Relaxed structures: amorphous SiO2/HfO2 with an oxide layer of 50% Ba and 50% Be

Each slab has the added oxide between SiO2 below and HfO2 above. Learned potentials melted, quenched and relaxed it. DFT then relaxed only its middle, for up to 12 steps.

A slab (Ba4Be4Hf24O104Si24), relaxed in r2SCAN:
160
Lattice="10.5 0 0 0 10.5 0 0 0 29" pbc="T T F"
O 7.371 4.934 5.43
O 4.651 5.591 5.402
O 2.756 3.813 5.638
O 6.246 7.569 5.617
O 1.428 1.684 5.677
O 9.384 2.866 5.672
O 9.777 0.232 5.942
Si 6.162 5.963 5.919
O 4.251 1.66 6.104
Si 10.389 1.69 6.246
Si 3.29 5.213 6.221
O 2.093 6.323 6.233
O 6.211 10.37 6.243
Si 2.782 2.344 6.326
O 6.855 2.518 6.282
Si 8.045 3.649 6.258
O 8.3 8.687 6.39
O 0.492 8.458 6.58
Si 6.706 8.83 6.563
Si 5.757 1.38 6.717
Si 9.676 9.382 6.825
Si 1.117 7.121 7.272
O 6.214 5.723 7.525
O 8.59 4.231 7.698
O 3.717 4.89 7.751
O 10.267 6.33 7.758
O 10.495 1.789 7.877
O 2.528 2.356 7.945
O 6.161 8.542 8.06
O 5.701 1.542 8.33
O 9.468 9.701 8.396
Si 9.78 4.975 8.524
O 2.06 7.514 8.543
O 0.676 4.146 8.562
Si 5.046 5.304 8.556
Si 1.121 2.605 8.719
Si 5.337 8.191 9.42
O 5.294 3.982 9.463
O 4.918 6.602 9.533
O 3.926 9.01 9.547
O 1.378 9.88 9.504
Si 5.857 2.46 9.607
Si 2.372 8.604 9.685
Si 10.271 9.745 9.774
O 9.263 5.401 9.928
O 7.396 2.717 10.07
O 1.421 2.325 10.286
O 10.11 8.323 10.549
O 9.634 0.384 10.724
O 5.177 1.536 10.768
O 6.107 8.564 10.783
O 2.066 7.928 11.191
Be 8.957 5.735 11.365
Si 7.566 3.131 11.618
O 8.035 6.956 11.717
Si 0.501 7.634 11.696
Si 2.05 2.157 11.793
Si 7.123 8.188 12.013
O 2.422 0.651 12.125
O 3.53 2.99 12.114
O 8.417 4.378 12.054
Si 8.874 0.381 12.154
O 0.127 6.182 12.24
Si 4.924 2.145 12.25
O 6.065 3.37 12.305
O 7.905 9.608 12.321
O 8.143 1.804 12.374
O 1.15 2.963 12.869
Ba 4.703 5.426 13.177
O 0.237 8.394 13.157
O 9.954 0.376 13.365
O 6.26 7.848 13.384
Ba 3.634 9.498 13.369
O 5.191 1.198 13.506
Be 0.126 6.743 13.901
Be 1.897 3.187 14.208
Ba 9.402 3.627 14.15
Si 10.44 9.598 14.23
O 9.237 6.503 14.53
O 2.715 4.427 14.63
O 1.464 6.686 14.768
O 1.365 9.816 14.926
Hf 7.609 7.369 15.033
O 6.646 5.493 15.081
O 9.302 9.255 15.337
O 1.272 2.385 15.359
O 7.204 2.447 15.463
O 3.739 0.538 15.565
Si 1.848 5.394 15.646
Hf 5.669 1.083 15.652
O 6.404 9.667 15.716
Hf 1.945 0.679 16.233
O 0.467 4.691 16.175
Hf 6.736 4.101 16.48
O 4.919 3.029 16.565
Be 9.327 10.251 16.566
O 10.162 1.046 16.681
O 2.711 5.548 17.043
O 7.471 7.497 16.962
Hf 0.128 2.952 17.127
O 8.622 4.058 17.403
O 5.742 0.601 17.701
Hf 6.695 9.195 17.696
O 1.984 2.532 17.88
O 5.568 5.03 17.899
O 8.571 10.003 17.874
Hf 3.777 4.005 17.974
O 2.032 10.275 17.983
O 5.443 8.058 18.79
O 10.043 2.488 19.058
Ba 1.582 7.101 19.138
O 4.021 2.58 19.364
Hf 8.816 4.128 19.444
Hf 8.939 0.794 19.451
Hf 2.174 1.061 19.454
Hf 5.619 1.353 19.548
O 7.426 2.395 19.46
Hf 5.541 6.275 19.491
O 3.747 5.379 19.728
O 10.481 5.095 19.862
O 0.272 0.079 19.988
O 3.81 0.097 20.014
O 7.241 5.279 19.985
O 7.115 10.349 19.957
O 1.961 1.222 21.616
O 5.456 1.221 21.61
O 8.965 1.224 21.608
O 1.962 6.471 21.612
O 5.459 6.472 21.612
O 8.962 6.474 21.61
O 1.96 3.949 21.806
O 5.457 3.95 21.801
O 8.958 3.952 21.803
O 1.962 9.197 21.804
O 5.458 9.2 21.808
O 8.961 9.204 21.804
Hf 0.209 5.069 22.096
Hf 3.708 5.069 22.097
Hf 7.208 5.069 22.096
Hf 0.213 10.32 22.097
Hf 3.709 10.318 22.101
Hf 7.209 10.317 22.095
Hf 1.959 2.484 23.198
Hf 5.457 2.483 23.191
Hf 8.959 2.482 23.191
Hf 1.96 7.733 23.195
Hf 5.459 7.732 23.196
Hf 8.96 7.735 23.192
O 0.209 1.194 23.567
O 3.71 1.195 23.57
O 7.21 1.194 23.561
O 0.207 3.635 23.621
O 3.709 3.636 23.623
O 7.206 3.633 23.617
O 0.21 6.446 23.564
O 3.709 6.444 23.567
O 7.211 6.444 23.564
O 0.21 8.887 23.622
O 3.708 8.885 23.628
O 7.21 8.885 23.621

A slab (Ba4Be4Hf24O104Si24), relaxed in r2SCAN:
160
Lattice="10.5 0 0 0 10.5 0 0 0 29" pbc="T T F"
O 0.847 8.879 5.367
O 0.932 1.259 5.582
O 0.265 6.257 5.693
O 2.784 7.264 5.709
Si 1.23 7.497 6.137
Si 0.783 10.255 6.218
O 1.045 3.868 6.287
O 5.348 8.243 6.319
O 8.918 4.305 6.356
O 4.71 5.647 6.447
Si 10.377 4.962 6.6
Si 4.135 7.156 6.566
Si 1.398 2.364 6.711
O 9.794 10.191 6.814
O 8.168 1.87 6.937
O 2.973 2.084 7.013
O 4.761 0.127 7.103
O 6.418 3.913 7.134
O 2.071 10.156 7.236
Si 7.937 3.423 7.31
O 7.31 9.97 7.319
Si 5.804 9.42 7.387
Si 8.584 0.428 7.561
Si 3.33 0.616 7.642
Si 5.347 4.935 7.762
O 1.03 7.616 7.766
O 0.608 2.029 8.092
O 3.703 7.353 8.125
O 10.328 5.417 8.163
O 4.253 4.157 8.671
O 5.888 6.121 8.784
O 8.192 3.64 8.884
Si 0.256 6.779 8.931
O 5.713 8.797 8.891
O 9.165 0.664 9.083
O 3.46 0.611 9.25
Si 4.938 7.411 9.181
Si 10.442 1.577 9.482
O 9.652 7.628 9.712
O 1.281 6.224 10.118
Si 3.991 3.886 10.25
O 1.029 0.754 10.312
Si 2.596 1.125 10.521
O 2.844 2.749 10.501
O 9.998 2.794 10.467
Si 8.486 3.397 10.458
O 5.419 3.333 10.732
O 4.486 7.677 10.682
O 3.57 5.2 11.079
O 7.615 2.207 11.183
O 8.291 4.715 11.376
Si 9.503 7.854 11.355
Ba 6.617 9.565 11.509
O 5.809 5.771 11.596
O 7.995 7.234 11.621
O 9.392 9.378 11.705
Si 1.46 6.073 11.766
O 2.954 0.476 11.929
Si 6.195 2.599 11.93
Si 4.315 6.546 11.885
Si 7.313 5.837 12.084
O 0.077 6.938 12.218
O 5.359 1.285 12.259
O 2.724 6.949 12.418
Be 3.886 1.453 12.614
O 1.397 4.66 12.578
Ba 9.919 0.874 13.2
O 6.471 3.556 13.194
O 5.054 7.422 13.223
O 3.368 2.553 13.572
Be 2.272 3.792 13.579
O 7.432 10.483 13.617
O 7.236 5.959 13.726
O 8.733 2.944 14.393
Si 5.791 6.484 14.419
Si 7.186 3.224 14.676
O 4.531 5.5 14.73
Ba 3.045 8.673 14.737
Si 6.527 0.285 14.878
O 4.911 10.458 14.891
O 6.239 1.919 15.034
Ba 9.979 5.121 14.951
O 1.927 4.038 15.058
Hf 3.954 1.802 15.394
O 10.237 10.436 15.491
O 6.201 7.349 15.694
O 2.377 0.759 15.796
O 6.964 4.237 15.906
Hf 3.212 5.011 16.203
O 7.346 10.291 16.187
O 2.07 6.766 16.263
Be 8.918 10.483 16.27
O 4.254 3.276 16.646
Hf 0.924 0.353 17.21
O 4.753 5.721 17.521
O 10.152 5.596 17.563
O 9.266 0.501 17.673
O 6.225 1.85 17.722
Hf 6.176 7.317 17.72
O 0.146 8.803 17.662
O 5.046 9.034 17.655
Hf 6.221 3.803 17.848
O 0.666 2.267 17.91
Hf 1.013 7.062 17.979
O 2.256 4.692 18.238
O 2.433 9.994 18.226
Hf 6.53 0.037 18.321
O 7.628 8.601 18.338
O 7.315 5.769 18.359
Be 1.111 3.617 18.53
O 8.121 3.446 18.772
Hf 9.386 1.899 19.223
Hf 9.05 5.301 19.201
O 2.569 7.281 19.216
Hf 3.789 9.081 19.248
Hf 9.314 9.226 19.245
Hf 3.822 5.566 19.343
O 5.17 4.053 19.596
O 5.125 7.241 19.643
O 5.127 0.051 19.738
O 7.953 0.368 19.692
O 0.028 3.815 19.707
O 10.114 7.206 19.666
O 0.104 0.249 19.768
O 3.977 2.022 21.372
O 9.224 2.02 21.368
O 3.972 5.513 21.374
O 9.222 5.513 21.375
O 3.976 9.012 21.375
O 9.224 9.01 21.373
O 1.25 2.016 21.568
O 6.501 2.015 21.564
O 1.248 5.515 21.577
O 6.499 5.514 21.571
O 1.25 9.012 21.571
O 6.5 9.013 21.568
Hf 0.138 0.265 21.855
Hf 5.388 0.265 21.857
Hf 0.135 3.764 21.861
Hf 5.384 3.764 21.856
Hf 0.135 7.264 21.864
Hf 5.385 7.262 21.858
Hf 2.722 2.015 22.956
Hf 7.972 2.015 22.952
Hf 2.721 5.513 22.96
Hf 7.97 5.513 22.959
Hf 2.721 9.013 22.959
Hf 7.97 9.013 22.956
O 4.015 0.266 23.327
O 9.264 0.267 23.322
O 4.013 3.764 23.33
O 9.264 3.763 23.332
O 4.012 7.263 23.329
O 9.262 7.264 23.334
O 1.575 0.265 23.382
O 6.825 0.266 23.382
O 1.572 3.763 23.388
O 6.822 3.763 23.381
O 1.572 7.266 23.391
O 6.822 7.265 23.384
